Relaxed point defects in Na2W2O7 (Cmce)

Each is one defect in a periodic cell, named by the atoms that it adds and removes. Nearby atoms may have rearranged, and its site needn't be the most stable one. Unless it was free, the lattice is the bulk crystal's, which may come from another functional.

One O vacancy (Na24O83W24, charge +2), loosely relaxed in r2SCAN:
131
Lattice="0 11.8778 0 -10.8225 5.9389 0 0 0 14.7387" pbc="T T T"
O -3.563 7.462 0.038
O -7.256 13.4 0.037
O -0.003 4.255 0.307
O -7.244 4.36 0.386
O -3.58 10.299 0.383
W -3.563 8.767 1.235
W -7.258 14.704 1.235
W -10.819 10.152 2.043
Na -3.739 3.793 2.244
O -9.421 6.118 2.212
Na -7.081 9.724 2.242
O -1.398 12.068 2.207
O -5.193 5.756 2.285
O -5.029 8.615 2.281
O -2.105 8.601 2.297
Na -0.001 9.928 2.257
O -5.628 11.695 2.287
O -8.715 14.531 2.296
O -5.792 14.554 2.283
O -1.354 5.734 2.445
O -1.335 3.112 2.541
O -9.484 9.037 2.52
O -9.475 11.665 2.456
O -7.226 7.485 3.128
O -3.594 13.426 3.127
O -10.821 13.663 3.444
W -1.767 1.14 3.621
W -5.475 6.899 3.575
W -9.051 7.074 3.621
W -5.343 12.839 3.575
W -1.713 6.971 3.795
W -9.107 12.913 3.802
O -3.55 7.091 3.93
O -7.271 13.028 3.934
O -10.82 7.493 4.201
O -8.713 5.854 4.819
O -2.103 11.793 4.814
O -5.841 5.855 4.921
O -4.975 11.794 4.92
O -5.637 8.619 5.019
O -5.185 14.558 5.021
O -2.224 2.738 5.105
Na -7.227 3.971 5.117
O -1.401 5.886 5.105
O -8.598 8.681 5.096
Na -3.592 9.909 5.116
O -9.419 11.828 5.112
O -1.569 8.614 5.165
O -9.252 14.553 5.166
Na -0.002 3.628 5.358
W -3.729 2.882 6.096
W -7.095 8.822 6.092
W 0 8.825 6.111
O -3.73 4.436 6.905
O -7.094 10.377 6.901
O 0 10.38 6.892
O -7.131 7.559 7.333
O -3.696 13.496 7.336
O -7.241 4.282 7.407
Na -8.994 5.938 7.364
Na -5.426 5.926 7.393
Na -1.865 5.865 7.442
O -0.002 7.602 7.369
O -3.581 10.22 7.407
Na -8.957 11.807 7.446
Na -5.399 11.861 7.394
Na -1.83 11.879 7.359
O -10.821 10.234 7.489
O -0.001 1.457 7.719
O -3.599 7.384 7.783
O -7.224 13.323 7.783
W 0 2.952 8.648
W -3.591 8.925 8.625
W -7.232 14.864 8.626
O -1.465 3.079 9.698
O -1.457 5.947 9.708
O -8.681 5.986 9.744
O -5.757 5.98 9.744
Na -7.18 7.933 9.667
Na 0.001 7.926 9.704
O -9.358 9.017 9.698
O -5.054 9.082 9.675
O -2.132 9.081 9.681
O -9.368 11.886 9.709
O -5.069 11.918 9.743
O -2.143 11.924 9.74
Na -3.643 13.872 9.668
O -8.691 15.02 9.682
O -5.769 15.021 9.676
O -3.609 4.4 10.573
O -7.214 10.338 10.573
O 0 10.368 10.599
W -5.412 4.877 11.048
W -1.812 4.869 11.03
W -9.011 10.807 11.031
W -5.412 10.815 11.048
W -1.802 10.833 11.057
W -9.021 16.771 11.06
O -7.22 4.444 11.536
O 0 4.428 11.505
O -3.604 10.383 11.534
Na 0 2.052 12.16
O -2.162 6 12.311
O -8.66 11.939 12.311
O -9.388 6.003 12.366
O -5.044 5.975 12.354
Na -3.619 7.949 12.418
O -5.781 11.913 12.354
O -1.437 11.943 12.363
Na -7.202 13.889 12.418
O -5.063 3.147 12.471
O -2.13 3.146 12.457
O -8.694 9.084 12.458
O -5.76 9.086 12.471
O -1.465 9.09 12.466
O -9.358 15.029 12.467
W -3.592 2.978 13.503
W -7.231 8.917 13.503
W 0 8.915 13.503
O -7.222 7.368 14.335
O 0.001 7.357 14.331
O -3.601 13.306 14.334
Na -1.828 5.902 14.543
Na -8.994 11.845 14.541
O -3.577 4.265 14.734
Na -8.915 5.828 14.666
Na -5.435 5.855 14.658
O -7.245 10.205 14.733
O -0.001 10.217 14.717
Na -5.387 11.795 14.659
Na -1.908 11.763 14.663

One O vacancy (Na24O83W24), loosely relaxed in r2SCAN:
131
Lattice="0 11.8778 0 -10.8225 5.9389 0 0 0 14.7387" pbc="T T T"
O -3.58 4.229 0.023
O -7.237 10.171 0.014
O -3.566 7.381 0.069
O -7.256 13.325 0.068
O -7.31 4.275 0.322
O -10.813 10.241 0.292
O -3.523 10.208 0.32
W -3.529 8.712 1.244
W -7.301 14.655 1.243
W -10.812 10.239 2.042
O -9.422 6.112 2.199
O -1.421 12.071 2.178
Na -3.719 3.872 2.342
O -5.388 5.714 2.26
O -5.009 8.627 2.269
O -2.048 8.559 2.276
Na -7.126 9.789 2.333
Na -0.006 9.991 2.3
O -5.44 11.662 2.263
O -8.779 14.49 2.277
O -5.825 14.568 2.273
O -1.292 5.747 2.431
O -9.53 11.69 2.43
O -1.314 3.091 2.64
O -9.472 9.037 2.624
O -7.237 7.576 3.115
O -3.595 13.536 3.117
W -1.767 1.231 3.544
W -5.502 6.886 3.566
W -9.072 7.15 3.565
W -5.333 12.829 3.573
O -3.618 6.974 3.801
O -7.206 12.92 3.825
W -1.734 6.949 3.863
O -0.004 7.923 3.874
W -9.095 12.893 3.87
O -10.821 7.447 4.241
O -8.658 5.966 4.805
O -2.149 11.922 4.793
O -5.858 5.872 4.942
O -4.957 11.813 4.944
O -5.655 8.642 5.039
O -5.169 14.584 5.047
Na -7.227 4.008 5.092
O -1.431 5.809 5.128
Na -3.594 9.953 5.086
O -9.402 11.748 5.129
O -2.213 2.799 5.176
O -1.791 8.532 5.246
O -8.614 8.726 5.18
O -9.039 14.474 5.248
Na -0.003 3.685 5.28
W -0.005 8.716 5.87
W -3.724 2.9 6.133
W -7.098 8.836 6.128
O -0.004 10.332 6.545
O -3.747 4.437 6.99
O -7.075 10.378 6.977
Na -9.02 5.917 7.175
O -0.003 7.6 7.246
Na -1.798 11.863 7.167
Na -5.437 5.94 7.341
Na -5.383 11.877 7.344
O -7.212 4.289 7.418
Na -1.859 5.89 7.397
O -7.132 7.546 7.353
O -3.606 10.229 7.413
Na -8.965 11.832 7.395
O -3.683 13.483 7.352
O -0.001 4.249 7.483
O -10.82 7.342 7.78
O -3.616 7.384 7.812
O -7.205 13.322 7.814
W -3.596 8.936 8.626
W -7.223 14.873 8.63
W -10.821 8.865 8.656
Na -3.629 1.995 9.631
Na -7.186 7.934 9.631
Na 0 7.952 9.564
O -1.458 3.08 9.715
O -8.672 5.987 9.732
O -1.455 5.953 9.708
O -9.359 9.021 9.712
O -5.052 9.091 9.694
O -2.129 9.095 9.677
O -9.368 11.892 9.706
O -2.146 11.926 9.729
O -8.691 15.033 9.679
O -5.767 15.026 9.698
O -5.748 5.986 9.753
O -5.071 11.928 9.754
O -3.605 4.405 10.58
O -7.214 10.347 10.577
O -10.82 16.319 10.584
W -1.808 4.874 11.031
W -9.011 10.814 11.029
W -1.8 10.84 11.045
W -9.018 16.778 11.048
W -5.408 4.878 11.053
W -5.41 10.818 11.052
O -7.218 4.456 11.538
O -10.821 10.373 11.508
O -3.601 10.396 11.536
Na -10.821 8.009 12.197
O -2.156 5.999 12.319
O -8.663 11.94 12.316
O -9.391 6.012 12.354
O -5.041 5.971 12.367
O -5.779 11.909 12.367
O -1.431 11.952 12.351
O -5.062 3.151 12.483
O -2.129 3.153 12.464
Na -3.617 7.944 12.482
O -8.691 9.092 12.458
O -5.757 9.087 12.476
O -1.466 9.102 12.454
Na -7.2 13.883 12.482
O -9.353 15.04 12.455
W -3.588 2.965 13.513
W -7.23 8.904 13.507
W -10.821 14.867 13.49
O -7.232 7.335 14.298
O -10.821 13.307 14.303
O -3.59 13.271 14.3
Na -1.798 5.869 14.596
Na -9.018 11.81 14.591
Na -8.924 5.813 14.706
Na -5.47 5.808 14.7
O 0 10.225 14.709
Na -5.356 11.749 14.704
Na -1.907 11.738 14.692

One O vacancy (Na24O83W24, charge +1, atomic moments summing to 0.9 μB), loosely relaxed in r2SCAN:
131
Lattice="0 11.8778 0 -10.8225 5.9389 0 0 0 14.7387" pbc="T T T"
O -3.58 4.244 0.018
O -7.238 10.186 0.013
O -3.554 7.411 0.073
O -7.269 13.354 0.07
O -10.818 10.253 0.326
O -7.317 4.306 0.373
O -3.514 10.242 0.371
W -3.52 8.728 1.259
W -7.307 14.668 1.259
W -10.814 10.237 2.071
O -9.43 6.144 2.194
O -1.398 12.1 2.181
Na -3.751 3.852 2.298
O -5.326 5.744 2.254
O -4.999 8.621 2.293
O -2.057 8.555 2.312
Na -7.084 9.776 2.292
Na -0.003 9.981 2.258
O -5.499 11.687 2.255
O -8.769 14.487 2.312
O -5.829 14.564 2.293
O -1.303 5.794 2.46
O -9.52 11.73 2.461
O -1.325 3.145 2.622
O -9.478 9.08 2.604
O -7.244 7.567 3.106
O -3.584 13.517 3.105
W -1.761 1.21 3.575
W -5.518 6.896 3.558
W -9.068 7.136 3.585
W -5.31 12.838 3.56
W -1.766 6.937 3.892
O -3.619 6.992 3.887
O -0.002 7.847 3.874
W -9.058 12.88 3.898
O -7.201 12.941 3.899
O -10.821 7.49 4.226
O -8.681 5.927 4.793
O -2.136 11.876 4.784
O -5.893 5.87 4.917
O -4.925 11.81 4.915
O -5.652 8.63 5.027
O -5.169 14.572 5.031
Na -7.215 3.984 5.111
O -1.458 5.771 5.133
Na -3.606 9.927 5.109
O -9.368 11.709 5.134
O -2.216 2.767 5.154
O -1.788 8.51 5.235
O -8.608 8.7 5.152
O -9.039 14.451 5.239
Na -0.002 3.678 5.321
W -0.003 8.708 5.862
W -3.726 2.89 6.121
W -7.096 8.828 6.117
O -0.004 10.331 6.503
O -7.076 10.376 6.946
O -3.748 4.435 6.956
Na -9.013 5.914 7.226
O -0.004 7.616 7.244
Na -1.809 11.857 7.22
O -7.13 7.548 7.345
O -3.69 13.483 7.345
O -7.217 4.287 7.41
Na -5.437 5.934 7.368
Na -1.878 5.872 7.429
O -3.604 10.226 7.409
Na -8.947 11.815 7.427
Na -5.386 11.869 7.367
O -0.001 4.26 7.496
O 0.001 1.411 7.759
O -3.616 7.383 7.8
O -7.206 13.322 7.8
W -3.596 8.931 8.624
W -7.224 14.87 8.625
W 0.001 2.925 8.658
Na -7.185 7.926 9.645
Na 0 7.941 9.594
Na -3.632 13.866 9.644
O -1.459 3.072 9.715
O -1.455 5.948 9.705
O -8.674 5.983 9.723
O -5.748 5.985 9.747
O -9.361 9.012 9.714
O -5.053 9.087 9.687
O -2.13 9.089 9.671
O -9.369 11.887 9.702
O -5.073 11.924 9.746
O -2.146 11.922 9.721
O -8.691 15.027 9.672
O -5.768 15.025 9.689
O -3.605 4.401 10.576
O -7.215 10.341 10.574
O -10.821 16.315 10.581
W -5.409 4.878 11.048
W -1.809 4.873 11.031
W -9.011 10.812 11.028
W -5.411 10.817 11.048
W -1.801 10.838 11.041
W -9.019 16.777 11.043
O -7.218 4.453 11.531
O -10.821 10.373 11.508
O -3.602 10.392 11.53
Na -10.821 8.001 12.166
O -9.388 6.013 12.347
O -2.159 6.004 12.313
O -8.66 11.944 12.309
O -1.433 11.953 12.344
O -5.04 5.973 12.36
O -5.78 11.911 12.359
O -5.062 3.152 12.481
O -2.129 3.156 12.466
Na -3.618 7.947 12.462
O -8.69 9.095 12.464
O -5.757 9.089 12.479
O -1.465 9.101 12.452
Na -7.198 13.887 12.458
O -9.354 15.039 12.453
W -3.59 2.972 13.512
W -7.229 8.912 13.51
W -10.821 14.867 13.487
O -7.226 7.349 14.314
O 0.001 7.37 14.308
O -3.595 13.285 14.312
Na -1.807 5.885 14.566
Na -9.012 11.824 14.558
Na -8.929 5.827 14.67
Na -5.464 5.82 14.665
O 0 10.228 14.705
Na -5.362 11.766 14.667
Na -1.899 11.756 14.662
